Relaxed surfaces of CaV2O6 (I4/mmm)

Miller indices refer to the conventional cell with roughly a = 3.6 Å, c = 18.1 Å. A slab's termination, or an adsorbate's site, needn't be the most stable one. Unless it was free, the lattice is the bulk crystal's, which may come from another functional.

A (001) slab (2 Ca, 12 O and 4 V atoms), relaxed in r2SCAN:
18
Lattice="3.6205 0 0 0 3.6205 0 0 0 31.2976" pbc="T T F"
O 0 0 7.506
V 0 0 9.06
O 1.81 0 9.662
O 0 1.81 9.662
Ca 1.81 1.81 11.192
O 1.81 0 12.721
O 0 1.81 12.721
V 0 0 13.323
O 0 0 14.877
O 1.81 1.81 16.42
V 1.81 1.81 17.974
O 1.81 0 18.577
O 0 1.81 18.577
Ca 0 0 20.106
O 1.81 0 21.636
O 0 1.81 21.636
V 1.81 1.81 22.238
O 1.81 1.81 23.791
